Relaxed structures from a DFT study of H on N's site at the perfect basal screw dislocation in GaN (P63mc)

They can include metastable forms and reference structures, such as a clean host or a free molecule. Learned potentials proposed many of the starting structures, and made any amorphous part.

The defect in the perfect supercell (Ga288HN287, charge +1, net moment 1 μB), relaxed in r2SCAN:
576
Lattice="16.5425 -15.5511 0 16.5425 15.5511 0 0 0 12.7345" pbc="T T T"
N 18.368 -13.657 0.024
N 14.704 -11.001 0.003
N 20.21 -11.023 0.002
Ga 12.862 -10.364 0.003
Ga 18.379 -10.365 0.004
N 12.867 -8.415 0.001
N 18.38 -8.418 0.003
N 23.893 -8.42 0
Ga 14.705 -7.776 0.002
Ga 20.218 -7.776 0.001
N 14.705 -5.826 0
N 20.218 -5.826 0.001
N 25.732 -5.828 0.001
Ga 12.867 -5.186 -0.001
Ga 18.38 -5.185 0.001
Ga 23.893 -5.189 0.001
N 18.38 -3.234 0
N 23.897 -3.236 0.002
N 29.424 -3.229 0.006
Ga 14.704 -2.595 -0.001
Ga 20.218 -2.596 0.001
Ga 25.733 -2.599 0.003
N 14.703 -0.642 -0.001
N 20.218 -0.643 0
N 25.736 -0.645 0.005
Ga 18.38 -0.005 -0.001
Ga 23.895 -0.007 0.002
Ga 29.42 -0.001 0.02
N 23.897 1.946 0.001
N 29.412 1.948 0.008
Ga 3.679 2.581 0.005
Ga 20.219 2.584 -0.001
Ga 25.733 2.586 0.003
N 25.735 4.539 0.002
Ga 7.351 5.179 -0.001
Ga 23.896 5.175 -0.001
Ga 9.188 7.77 0
Ga 12.866 10.363 -0.001
Ga 14.714 12.96 0.002
N 31.305 -0.63 0.059
H 1.19 -1.065 1.127
Ga 17.503 12.774 1.514
N 15.605 -13.555 1.607
Ga 17.454 -12.956 1.607
N 11.949 -11.009 1.596
N 17.461 -11.012 1.594
Ga 15.621 -10.365 1.597
Ga 21.137 -10.368 1.591
N 10.111 -8.419 1.591
N 15.624 -8.416 1.595
N 21.135 -8.419 1.591
Ga 11.947 -7.776 1.592
Ga 17.461 -7.774 1.595
Ga 22.975 -7.78 1.592
N 6.436 -5.83 1.587
N 11.948 -5.825 1.591
N 17.462 -5.825 1.593
N 22.975 -5.828 1.592
Ga 10.111 -5.188 1.589
Ga 15.624 -5.185 1.592
Ga 21.137 -5.187 1.593
Ga 26.65 -5.19 1.592
N 4.592 -3.239 1.584
N 10.108 -3.235 1.588
N 15.623 -3.233 1.591
N 21.138 -3.235 1.592
N 26.656 -3.236 1.594
Ga 6.436 -2.601 1.585
Ga 11.948 -2.596 1.59
Ga 17.461 -2.595 1.592
Ga 22.975 -2.597 1.593
Ga 28.49 -2.598 1.596
N 6.417 -0.646 1.59
N 11.944 -0.643 1.59
N 17.461 -0.642 1.591
N 22.977 -0.644 1.594
N 28.495 -0.643 1.601
Ga 4.586 -0.001 1.59
Ga 10.108 -0.005 1.589
Ga 15.623 -0.004 1.59
Ga 21.137 -0.006 1.592
Ga 26.649 -0.005 1.596
N 4.59 1.946 1.595
N 10.105 1.948 1.59
N 15.622 1.949 1.59
N 21.138 1.948 1.591
N 26.654 1.948 1.596
Ga 6.435 2.588 1.589
Ga 11.945 2.586 1.59
Ga 17.46 2.585 1.59
Ga 22.976 2.584 1.593
Ga 28.487 2.592 1.599
N 6.428 4.538 1.591
N 11.944 4.54 1.59
N 17.461 4.541 1.588
N 22.978 4.537 1.591
Ga 10.107 5.178 1.59
Ga 15.622 5.175 1.589
Ga 21.14 5.171 1.591
Ga 26.651 5.18 1.594
N 10.107 7.132 1.591
N 15.623 7.133 1.588
N 21.142 7.126 1.59
Ga 11.945 7.769 1.59
Ga 17.462 7.758 1.585
Ga 22.98 7.766 1.589
N 11.948 9.725 1.59
N 17.467 9.725 1.576
Ga 15.62 10.341 1.587
Ga 21.143 10.352 1.584
N 15.644 12.328 1.591
Ga 32.108 0.076 1.692
N 18.379 -13.555 3.207
Ga 14.686 -12.934 3.215
N 14.702 -10.994 3.194
N 20.218 -11.002 3.185
Ga 12.86 -10.361 3.189
Ga 18.379 -10.365 3.188
N 12.866 -8.413 3.185
N 18.379 -8.417 3.186
N 23.892 -8.42 3.184
Ga 9.192 -7.781 3.183
Ga 14.703 -7.774 3.186
Ga 20.218 -7.777 3.185
N 9.191 -5.827 3.181
N 14.705 -5.823 3.184
N 20.218 -5.827 3.184
N 25.732 -5.828 3.183
Ga 7.355 -5.191 3.179
Ga 12.867 -5.185 3.183
Ga 18.381 -5.185 3.185
Ga 23.893 -5.189 3.184
N 7.35 -3.236 3.176
N 12.866 -3.233 3.181
N 18.381 -3.234 3.184
N 23.896 -3.236 3.185
N 29.415 -3.237 3.184
Ga 3.669 -2.591 3.168
Ga 9.191 -2.598 3.179
Ga 14.704 -2.595 3.183
Ga 20.219 -2.596 3.184
Ga 25.732 -2.598 3.186
N 31.222 -0.65 3.229
N 3.598 -0.63 3.155
N 9.183 -0.644 3.18
N 14.703 -0.642 3.182
N 20.219 -0.643 3.184
N 25.734 -0.645 3.187
Ga 7.348 -0.005 3.178
Ga 12.865 -0.004 3.181
Ga 18.38 -0.005 3.183
Ga 23.893 -0.006 3.186
Ga 29.378 0.001 3.205
N 7.347 1.947 3.181
N 12.864 1.949 3.181
N 18.38 1.949 3.182
N 23.896 1.947 3.185
N 29.405 1.951 3.194
Ga 3.688 2.607 3.187
Ga 9.189 2.587 3.181
Ga 14.703 2.586 3.181
Ga 20.218 2.584 3.183
Ga 25.731 2.587 3.187
N 9.186 4.539 3.182
N 14.702 4.541 3.181
N 20.219 4.539 3.182
N 25.734 4.54 3.186
Ga 7.35 5.179 3.183
Ga 12.864 5.177 3.181
Ga 18.381 5.174 3.18
Ga 23.895 5.177 3.183
N 12.865 7.133 3.182
N 18.381 7.132 3.178
N 23.897 7.131 3.181
Ga 9.188 7.769 3.183
Ga 14.702 7.765 3.181
Ga 20.222 7.762 3.178
N 14.705 9.726 3.179
N 20.219 9.723 3.175
Ga 18.384 10.34 3.178
Ga 12.862 10.358 3.183
N 18.371 12.326 3.159
Ga 14.705 12.948 3.193
Ga 1.78 0.075 3.273
N 15.618 -13.597 4.79
Ga 17.445 -12.933 4.805
N 11.947 -11.009 4.781
N 17.456 -10.994 4.785
Ga 15.618 -10.354 4.787
Ga 21.138 -10.365 4.779
N 10.11 -8.418 4.775
N 15.622 -8.409 4.78
N 21.136 -8.416 4.777
Ga 11.947 -7.776 4.778
Ga 17.462 -7.774 4.779
Ga 22.975 -7.778 4.776
N 6.432 -5.827 4.769
N 11.948 -5.825 4.775
N 17.462 -5.824 4.777
N 22.975 -5.827 4.776
Ga 10.111 -5.188 4.772
Ga 15.624 -5.185 4.776
Ga 21.137 -5.187 4.776
Ga 26.649 -5.191 4.776
N 4.584 -3.23 4.756
N 10.108 -3.235 4.77
N 15.623 -3.233 4.774
N 21.138 -3.235 4.776
N 26.652 -3.238 4.777
Ga 6.43 -2.599 4.765
Ga 11.947 -2.595 4.773
Ga 17.462 -2.595 4.775
Ga 22.975 -2.597 4.777
Ga 28.487 -2.601 4.78
N 0.893 -0.651 4.812
N 6.41 -0.644 4.761
N 11.944 -0.643 4.772
N 17.461 -0.642 4.775
N 22.977 -0.644 4.778
N 28.481 -0.647 4.792
Ga 4.576 -0.001 4.764
Ga 10.107 -0.005 4.771
Ga 15.623 -0.004 4.774
Ga 21.137 -0.006 4.776
Ga 26.641 -0.005 4.784
Ga 32.145 0.004 4.811
N 4.588 1.948 4.774
N 10.105 1.948 4.772
N 15.622 1.949 4.773
N 21.138 1.947 4.775
N 26.649 1.947 4.78
Ga 6.433 2.588 4.774
Ga 11.945 2.586 4.773
Ga 17.461 2.585 4.773
Ga 22.975 2.585 4.776
Ga 28.481 2.592 4.787
N 6.429 4.539 4.775
N 11.944 4.54 4.773
N 17.46 4.54 4.771
N 22.977 4.539 4.775
Ga 10.106 5.178 4.774
Ga 15.622 5.176 4.773
Ga 21.139 5.175 4.773
Ga 26.65 5.18 4.778
N 10.107 7.131 4.775
N 15.622 7.133 4.772
N 21.139 7.13 4.77
Ga 11.944 7.768 4.774
Ga 17.461 7.763 4.77
Ga 22.977 7.768 4.772
N 11.947 9.723 4.774
N 17.461 9.724 4.765
Ga 15.62 10.355 4.775
Ga 21.139 10.361 4.767
N 15.621 12.312 4.778
Ga 17.451 12.946 4.769
N 18.379 12.311 6.349
N 18.376 -13.601 6.377
Ga 14.695 -12.957 6.384
N 14.703 -11.008 6.375
N 20.216 -11.01 6.369
Ga 12.863 -10.367 6.373
Ga 18.381 -10.361 6.377
N 12.867 -8.417 6.369
N 18.38 -8.414 6.372
N 23.892 -8.42 6.368
Ga 9.191 -7.781 6.366
Ga 14.703 -7.773 6.372
Ga 20.219 -7.775 6.37
N 9.191 -5.827 6.364
N 14.705 -5.823 6.369
N 20.219 -5.825 6.369
N 25.732 -5.829 6.368
Ga 7.354 -5.191 6.36
Ga 12.867 -5.185 6.367
Ga 18.381 -5.185 6.369
Ga 23.893 -5.189 6.368
N 7.349 -3.236 6.355
N 12.866 -3.233 6.364
N 18.381 -3.234 6.368
N 23.895 -3.237 6.369
N 29.407 -3.238 6.37
Ga 3.675 -2.601 6.356
Ga 9.19 -2.598 6.36
Ga 14.705 -2.595 6.366
Ga 20.219 -2.596 6.368
Ga 25.731 -2.599 6.37
N 3.668 -0.645 6.359
N 9.182 -0.644 6.359
N 14.703 -0.642 6.365
N 20.219 -0.644 6.368
N 25.731 -0.646 6.376
N 31.236 -0.646 6.391
Ga 1.838 0 6.39
Ga 7.345 -0.007 6.356
Ga 12.865 -0.005 6.364
Ga 18.381 -0.006 6.367
Ga 23.892 -0.006 6.371
Ga 29.398 -0.004 6.383
N 7.347 1.945 6.364
N 12.863 1.949 6.364
N 18.38 1.948 6.365
N 23.895 1.947 6.369
N 29.406 1.948 6.376
Ga 3.674 2.593 6.369
Ga 9.188 2.586 6.364
Ga 14.702 2.586 6.365
Ga 20.219 2.584 6.366
Ga 25.73 2.587 6.372
N 9.186 4.539 6.366
N 14.702 4.54 6.364
N 20.219 4.538 6.364
N 25.734 4.539 6.37
Ga 7.351 5.179 6.367
Ga 12.863 5.176 6.365
Ga 18.381 5.174 6.363
Ga 23.895 5.177 6.367
N 12.864 7.131 6.365
N 18.381 7.13 6.359
N 23.896 7.131 6.363
Ga 9.188 7.769 6.367
Ga 14.701 7.765 6.365
Ga 20.221 7.765 6.361
N 14.703 9.721 6.364
N 20.22 9.722 6.357
Ga 12.863 10.358 6.367
Ga 18.383 10.354 6.358
Ga 14.698 12.95 6.373
N 4.597 -3.24 7.943
Ga 6.437 -2.601 7.949
Ga 4.601 -0.007 7.948
N 17.46 9.718 7.945
Ga 21.142 10.355 7.948
Ga 17.459 12.943 7.943
N 15.623 -13.605 7.97
Ga 17.457 -12.958 7.97
N 11.948 -11.011 7.965
N 17.46 -11.01 7.966
Ga 15.622 -10.366 7.966
Ga 21.137 -10.37 7.961
N 10.111 -8.42 7.957
N 15.623 -8.417 7.962
N 21.136 -8.42 7.961
Ga 11.948 -7.778 7.96
Ga 17.461 -7.776 7.964
Ga 22.975 -7.78 7.96
N 6.436 -5.83 7.952
N 11.949 -5.826 7.958
N 17.462 -5.825 7.961
N 22.975 -5.828 7.96
Ga 10.112 -5.189 7.955
Ga 15.624 -5.185 7.96
Ga 21.137 -5.187 7.961
Ga 26.649 -5.191 7.96
N 10.109 -3.236 7.952
N 15.623 -3.233 7.958
N 21.138 -3.235 7.961
N 26.652 -3.238 7.962
Ga 11.948 -2.596 7.955
Ga 17.462 -2.595 7.959
Ga 22.976 -2.598 7.962
Ga 28.487 -2.6 7.964
N 0.911 -0.652 7.96
N 6.432 -0.647 7.951
N 11.944 -0.643 7.955
N 17.461 -0.642 7.958
N 22.977 -0.645 7.964
N 28.489 -0.646 7.974
Ga 10.108 -0.006 7.952
Ga 15.622 -0.005 7.957
Ga 21.138 -0.007 7.96
Ga 26.649 -0.006 7.967
Ga 32.159 -0.006 7.977
N 4.591 1.945 7.958
N 10.105 1.947 7.956
N 15.621 1.948 7.956
N 21.138 1.947 7.958
N 26.652 1.947 7.963
Ga 6.432 2.587 7.957
Ga 11.945 2.586 7.956
Ga 17.46 2.584 7.956
Ga 22.976 2.584 7.96
Ga 28.485 2.589 7.968
N 6.43 4.538 7.959
N 11.944 4.539 7.957
N 17.46 4.538 7.954
N 22.977 4.538 7.958
Ga 10.106 5.177 7.957
Ga 15.621 5.174 7.956
Ga 21.139 5.174 7.955
Ga 26.651 5.179 7.961
N 10.106 7.13 7.959
N 15.622 7.129 7.955
N 21.14 7.128 7.951
Ga 11.944 7.767 7.958
Ga 17.46 7.761 7.951
Ga 22.978 7.766 7.955
N 11.946 9.722 7.959
Ga 15.621 10.355 7.955
N 15.623 12.312 7.96
Ga 9.193 -7.782 9.549
N 9.194 -5.829 9.547
Ga 7.359 -5.194 9.542
Ga 12.867 -5.186 9.55
N 7.357 -3.24 9.538
N 12.865 -3.234 9.548
Ga 3.683 -2.609 9.534
Ga 9.195 -2.599 9.544
Ga 14.704 -2.595 9.55
N 3.678 -0.652 9.54
N 9.192 -0.645 9.545
N 14.702 -0.642 9.549
Ga 1.846 -0.008 9.525
Ga 7.36 -0.006 9.54
Ga 12.864 -0.005 9.548
N 7.348 1.946 9.549
N 12.863 1.948 9.548
N 18.38 1.948 9.549
Ga 3.677 2.588 9.55
Ga 9.189 2.586 9.548
Ga 14.702 2.584 9.548
Ga 20.219 2.582 9.549
N 9.187 4.539 9.55
N 14.701 4.538 9.547
N 20.22 4.536 9.547
Ga 12.863 5.176 9.549
Ga 18.381 5.169 9.545
Ga 23.896 5.175 9.55
N 12.863 7.131 9.549
N 18.383 7.124 9.54
N 23.898 7.129 9.546
Ga 14.701 7.764 9.546
Ga 20.221 7.759 9.543
N 14.703 9.721 9.547
N 20.222 9.715 9.54
Ga 18.385 10.345 9.532
Ga 12.864 10.358 9.55
N 18.387 12.302 9.525
N 18.379 -13.61 9.561
Ga 14.701 -12.961 9.557
N 14.706 -11.011 9.557
N 20.216 -11.015 9.552
Ga 12.865 -10.37 9.556
Ga 18.381 -10.371 9.557
N 12.868 -8.419 9.553
N 18.379 -8.421 9.555
N 23.892 -8.421 9.552
Ga 14.704 -7.776 9.553
Ga 20.218 -7.779 9.553
N 14.705 -5.826 9.552
N 20.218 -5.828 9.552
N 25.733 -5.828 9.552
Ga 18.381 -5.185 9.552
Ga 23.894 -5.19 9.552
N 18.381 -3.234 9.551
N 23.897 -3.237 9.554
N 29.411 -3.237 9.555
Ga 20.219 -2.596 9.552
Ga 25.734 -2.599 9.555
N 20.218 -0.644 9.552
N 25.739 -0.646 9.561
N 31.249 -0.647 9.575
Ga 18.38 -0.005 9.55
Ga 23.896 -0.007 9.555
Ga 29.408 -0.005 9.562
N 23.897 1.946 9.552
N 29.41 1.947 9.559
Ga 25.732 2.585 9.555
N 25.735 4.538 9.553
Ga 7.35 5.178 9.55
Ga 9.188 7.769 9.551
Ga 14.702 12.949 9.552
Ga 17.455 -12.969 11.148
N 11.949 -11.012 11.148
Ga 15.624 -10.367 11.146
Ga 21.136 -10.374 11.144
N 10.111 -8.42 11.142
N 15.626 -8.418 11.145
N 21.135 -8.423 11.145
Ga 11.948 -7.778 11.143
Ga 17.462 -7.775 11.145
Ga 22.974 -7.781 11.143
N 6.442 -5.834 11.135
N 11.949 -5.826 11.142
N 17.462 -5.825 11.144
N 22.975 -5.829 11.144
Ga 10.111 -5.189 11.139
Ga 15.623 -5.185 11.143
Ga 21.137 -5.187 11.143
Ga 26.651 -5.19 11.144
N 4.609 -3.248 11.12
N 10.109 -3.236 11.138
N 15.623 -3.234 11.142
N 21.138 -3.235 11.144
N 26.658 -3.236 11.147
Ga 6.446 -2.605 11.13
Ga 11.948 -2.596 11.14
Ga 17.461 -2.595 11.143
Ga 22.976 -2.598 11.145
Ga 28.493 -2.599 11.148
N 0.918 -0.668 11.114
N 6.443 -0.65 11.133
N 11.944 -0.643 11.141
N 17.46 -0.642 11.142
N 22.977 -0.645 11.146
Ga 4.622 -0.009 11.115
Ga 10.108 -0.006 11.14
Ga 15.622 -0.005 11.141
Ga 21.138 -0.006 11.143
N 4.589 1.941 11.144
N 10.105 1.947 11.14
N 15.621 1.949 11.14
N 21.139 1.947 11.142
N 26.655 1.945 11.147
Ga 6.434 2.587 11.141
Ga 11.945 2.586 11.14
Ga 17.46 2.584 11.14
Ga 22.977 2.583 11.144
Ga 28.487 2.588 11.148
N 6.429 4.537 11.143
N 11.944 4.539 11.141
N 17.46 4.539 11.139
N 22.979 4.536 11.142
Ga 10.107 5.178 11.141
Ga 15.62 5.171 11.139
Ga 21.14 5.17 11.138
Ga 26.652 5.178 11.144
N 10.107 7.131 11.143
N 15.619 7.126 11.138
N 21.143 7.123 11.133
Ga 17.458 7.749 11.128
Ga 11.945 7.769 11.141
Ga 22.981 7.763 11.137
N 11.948 9.725 11.144
N 17.457 9.703 11.117
Ga 21.15 10.346 11.127
Ga 15.622 10.351 11.136
N 15.627 12.312 11.146
Ga 17.465 12.921 11.108
N 15.622 -13.605 11.154
N 17.463 -11.022 11.152
N 28.508 -0.644 11.163
Ga 26.658 -0.007 11.152
Ga 32.168 -0.001 11.159
Ga 1.914 -0.029 12.606
Ga 14.693 -12.944 12.73
Ga 9.192 -7.782 12.733
N 9.193 -5.828 12.732
Ga 7.356 -5.194 12.729
N 7.352 -3.238 12.729
N 12.866 -3.234 12.732
Ga 3.702 -2.629 12.709
Ga 9.192 -2.599 12.731
N 3.705 -0.668 12.714
N 9.185 -0.645 12.733
Ga 7.351 -0.007 12.733
Ga 12.865 -0.005 12.732
N 7.347 1.945 12.733
N 12.863 1.948 12.732
N 18.38 1.949 12.733
Ga 9.189 2.586 12.732
Ga 14.702 2.585 12.732
N 9.187 4.538 12.733
N 14.702 4.539 12.732
N 20.22 4.538 12.732
Ga 12.863 5.176 12.732
Ga 18.381 5.172 12.73
N 12.865 7.131 12.733
N 18.383 7.13 12.726
N 23.897 7.129 12.732
Ga 20.23 7.749 12.727
Ga 14.702 7.763 12.73
N 14.705 9.723 12.731
N 20.239 9.703 12.723
Ga 18.401 10.294 12.696
N 18.419 12.243 12.664
